Relaxed surfaces of RhCoGe2 (Pmn21)

Miller indices refer to the conventional cell with roughly a = 3.2 Å, b = 5.6 Å, c = 6.3 Å. A slab's termination, or an adsorbate's site, needn't be the most stable one. Unless it was free, the lattice is the bulk crystal's, which may come from another functional.

A (101) slab (12 Co, 24 Ge and 12 Rh atoms), relaxed in RPBE with the first 28 atoms held:
48
Lattice="9.1373 0 0 2.1645 8.876 0 0 0 22.0184" pbc="T T F"
Ge 1.025 0.358 6.123
Ge 3.413 3.134 6.124
Ge 6.676 4.796 6.123
Ge 9.064 7.572 6.124
Co 3.285 0.793 6.8
Co 7.859 0.789 6.801
Co 4.373 5.227 6.801
Co 8.936 5.231 6.8
Rh 1.164 2.626 6.963
Rh 5.651 2.73 6.961
Rh 6.815 7.064 6.963
Rh 2.164 7.168 6.961
Ge 5.518 0.428 7.697
Ge 8.032 3.045 7.695
Ge 2.031 4.866 7.697
Ge 4.546 7.483 7.695
Ge 2.287 1.349 8.837
Ge 4.678 4.123 8.836
Ge 7.938 5.787 8.837
Ge 10.328 8.561 8.836
Co 4.57 1.779 9.622
Co 9.12 1.801 9.622
Co 5.634 6.239 9.622
Co 10.221 6.217 9.622
Rh 2.398 3.642 9.907
Rh 6.932 3.684 9.908
Rh 3.445 8.122 9.908
Rh 8.049 8.08 9.907
Ge 6.833 1.376 10.651
Ge 9.268 4.096 10.651
Ge 3.346 5.814 10.651
Ge 5.782 8.534 10.651
Ge 0.355 0.662 11.808
Ge 3.553 2.408 11.809
Ge 6.006 5.1 11.808
Ge 9.204 6.846 11.809
Co 5.904 2.742 12.478
Co 1.236 2.869 12.472
Co 2.418 7.18 12.478
Co 6.887 7.307 12.472
Rh 7.184 0.231 12.813
Rh 2.584 0.266 12.813
Rh 3.698 4.669 12.813
Rh 8.235 4.704 12.813
Ge 4.906 0.725 13.386
Ge 8.189 2.374 13.392
Ge 1.42 5.163 13.386
Ge 4.703 6.812 13.392

A (101) slab (12 Co, 24 Ge and 12 Rh atoms), relaxed in RPBE with the first 28 atoms held:
48
Lattice="9.1373 0 0 2.1645 8.876 0 0 0 22.0184" pbc="T T F"
Ge 4.908 0.725 6.116
Ge 8.189 2.374 6.111
Ge 1.421 5.163 6.116
Ge 4.702 6.812 6.111
Rh 7.186 0.229 6.695
Rh 2.583 0.268 6.695
Rh 3.7 4.667 6.695
Rh 8.234 4.706 6.695
Co 5.904 2.746 7.016
Co 1.241 2.867 7.022
Co 2.418 7.184 7.016
Co 6.892 7.305 7.022
Ge 0.355 0.664 7.707
Ge 3.556 2.406 7.706
Ge 6.006 5.102 7.707
Ge 9.207 6.844 7.706
Ge 6.814 1.387 8.836
Ge 9.275 4.071 8.836
Ge 3.328 5.825 8.836
Ge 5.789 8.509 8.836
Rh 2.398 3.642 9.612
Rh 6.932 3.684 9.611
Rh 3.445 8.122 9.611
Rh 8.049 8.08 9.612
Co 4.57 1.779 9.897
Co 9.12 1.801 9.896
Co 5.634 6.239 9.896
Co 10.221 6.217 9.897
Ge 2.267 1.355 10.617
Ge 4.68 4.1 10.619
Ge 7.918 5.793 10.617
Ge 10.331 8.538 10.619
Ge 5.541 0.442 11.811
Ge 8.052 3.063 11.812
Ge 2.055 4.88 11.811
Ge 4.565 7.501 11.812
Rh 1.184 2.636 12.514
Rh 5.667 2.746 12.518
Rh 6.835 7.074 12.514
Rh 2.18 7.184 12.518
Co 3.299 0.813 12.66
Co 7.882 0.797 12.659
Co 4.396 5.235 12.659
Co 8.95 5.251 12.66
Ge 1.044 0.372 13.354
Ge 3.432 3.147 13.353
Ge 6.695 4.81 13.354
Ge 9.083 7.585 13.353

A (101) slab with H added as an adsorbate (12 Co, 24 Ge, 1 H and 12 Rh atoms, net moment 0.8 μB), relaxed in RPBE with the first 28 atoms held:
49
Lattice="2.1645 8.876 0 -9.1373 0 0 0 0 22.0184" pbc="T T F"
Ge -8.112 0.358 6.123
Ge -5.724 3.134 6.124
Ge -2.461 4.796 6.123
Ge -0.073 7.572 6.124
Co -5.852 0.793 6.8
Co -1.278 0.789 6.801
Co -4.764 5.227 6.801
Co -0.201 5.231 6.8
Rh -7.973 2.626 6.963
Rh -3.487 2.73 6.961
Rh -2.322 7.064 6.963
Rh -6.973 7.168 6.961
Ge -3.62 0.428 7.697
Ge -1.105 3.045 7.695
Ge -7.106 4.866 7.697
Ge -4.592 7.483 7.695
Ge -6.851 1.349 8.837
Ge -4.46 4.123 8.836
Ge -1.2 5.787 8.837
Ge 1.191 8.561 8.836
Co -4.567 1.779 9.622
Co -0.017 1.801 9.622
Co -3.504 6.239 9.622
Co 1.083 6.217 9.622
Rh -6.739 3.642 9.907
Rh -2.205 3.684 9.908
Rh -5.692 8.122 9.908
Rh -1.088 8.08 9.907
Ge 0.137 4.09 10.647
Ge -3.353 8.537 10.647
Ge -2.286 1.367 10.672
Ge -5.808 5.827 10.66
Ge -8.735 0.693 11.783
Ge -5.561 2.416 11.814
Ge -3.148 5.083 11.81
Ge 0.055 6.842 11.773
Co -3.19 2.705 12.476
Co -7.889 2.883 12.48
Co -2.259 7.292 12.475
Co -6.781 7.237 12.602
Rh -6.515 0.279 12.81
Rh -5.463 4.677 12.805
Rh -0.911 4.714 12.792
Rh -1.879 0.2 12.909
Ge -4.187 0.71 13.374
Ge -0.922 2.391 13.397
Ge -7.73 5.169 13.392
Ge -4.475 6.825 13.379
H 1.493 7.994 13.75

A (101) slab with H added as an adsorbate (12 Co, 24 Ge, 1 H and 12 Rh atoms, net moment 0.2 μB), relaxed in RPBE with the first 28 atoms held:
49
Lattice="2.1645 8.876 0 -9.1373 0 0 0 0 22.0184" pbc="T T F"
Ge -4.23 0.725 6.116
Ge -0.949 2.374 6.111
Ge -7.716 5.163 6.116
Ge -4.435 6.812 6.111
Rh -1.951 0.229 6.695
Rh -6.554 0.268 6.695
Rh -5.437 4.667 6.695
Rh -0.903 4.706 6.695
Co -3.233 2.746 7.016
Co -7.897 2.867 7.022
Co -6.72 7.184 7.016
Co -2.246 7.305 7.022
Ge -8.782 0.664 7.707
Ge -5.582 2.406 7.706
Ge -3.131 5.102 7.707
Ge 0.069 6.844 7.706
Ge -2.323 1.387 8.836
Ge 0.138 4.071 8.836
Ge -5.809 5.825 8.836
Ge -3.349 8.509 8.836
Rh -6.739 3.642 9.612
Rh -2.205 3.684 9.611
Rh -5.692 8.122 9.611
Rh -1.088 8.08 9.612
Co -4.567 1.779 9.897
Co -0.017 1.801 9.896
Co -3.504 6.239 9.896
Co 1.083 6.217 9.897
Ge -6.882 1.371 10.627
Ge -4.45 4.091 10.623
Ge -1.2 5.777 10.619
Ge 1.194 8.537 10.626
Ge -3.61 0.433 11.82
Ge -1.117 2.997 11.771
Ge -7.057 4.902 11.778
Ge -4.555 7.519 11.816
Rh -3.473 2.734 12.539
Rh -2.277 7.04 12.496
Rh -6.942 7.196 12.529
Co -1.267 0.771 12.679
Co -5.854 0.866 12.659
Rh -8.005 2.741 12.668
Co -4.723 5.247 12.651
Co -0.169 5.206 12.759
Ge -8.093 0.403 13.346
Ge -5.693 3.183 13.374
Ge -2.434 4.788 13.37
Ge -0.048 7.561 13.371
H 0.403 3.95 13.712

A (101) slab with S added as an adsorbate (12 Co, 24 Ge, 12 Rh and 1 S atoms, net moment 0.6 μB), relaxed in RPBE with the first 28 atoms held:
49
Lattice="2.1645 8.876 0 -9.1373 0 0 0 0 22.0184" pbc="T T F"
Ge -8.112 0.358 6.123
Ge -5.724 3.134 6.124
Ge -2.461 4.796 6.123
Ge -0.073 7.572 6.124
Co -5.852 0.793 6.8
Co -1.278 0.789 6.801
Co -4.764 5.227 6.801
Co -0.201 5.231 6.8
Rh -7.973 2.626 6.963
Rh -3.487 2.73 6.961
Rh -2.322 7.064 6.963
Rh -6.973 7.168 6.961
Ge -3.62 0.428 7.697
Ge -1.105 3.045 7.695
Ge -7.106 4.866 7.697
Ge -4.592 7.483 7.695
Ge -6.851 1.349 8.837
Ge -4.46 4.123 8.836
Ge -1.2 5.787 8.837
Ge 1.191 8.561 8.836
Co -4.567 1.779 9.622
Co -0.017 1.801 9.622
Co -3.504 6.239 9.622
Co 1.083 6.217 9.622
Rh -6.739 3.642 9.907
Rh -2.205 3.684 9.908
Rh -5.692 8.122 9.908
Rh -1.088 8.08 9.907
Ge -2.302 1.38 10.633
Ge -5.79 5.823 10.639
Ge 0.112 4.136 10.702
Ge -3.35 8.495 10.68
Ge -3.154 5.117 11.734
Ge -8.756 0.687 11.819
Ge -5.66 2.356 11.81
Ge 0.139 6.889 11.777
Co -3.289 2.741 12.436
Co -7.948 2.943 12.47
Co -6.714 7.188 12.495
Co -2.119 7.288 12.537
Rh -6.558 0.153 12.827
Rh -1.96 0.289 12.809
Rh -5.434 4.651 12.753
Rh -0.973 4.809 13.067
Ge -4.263 0.742 13.414
Ge -0.988 2.433 13.373
Ge -7.693 5.179 13.407
Ge -4.36 6.706 13.625
S -2.162 6.259 14.497
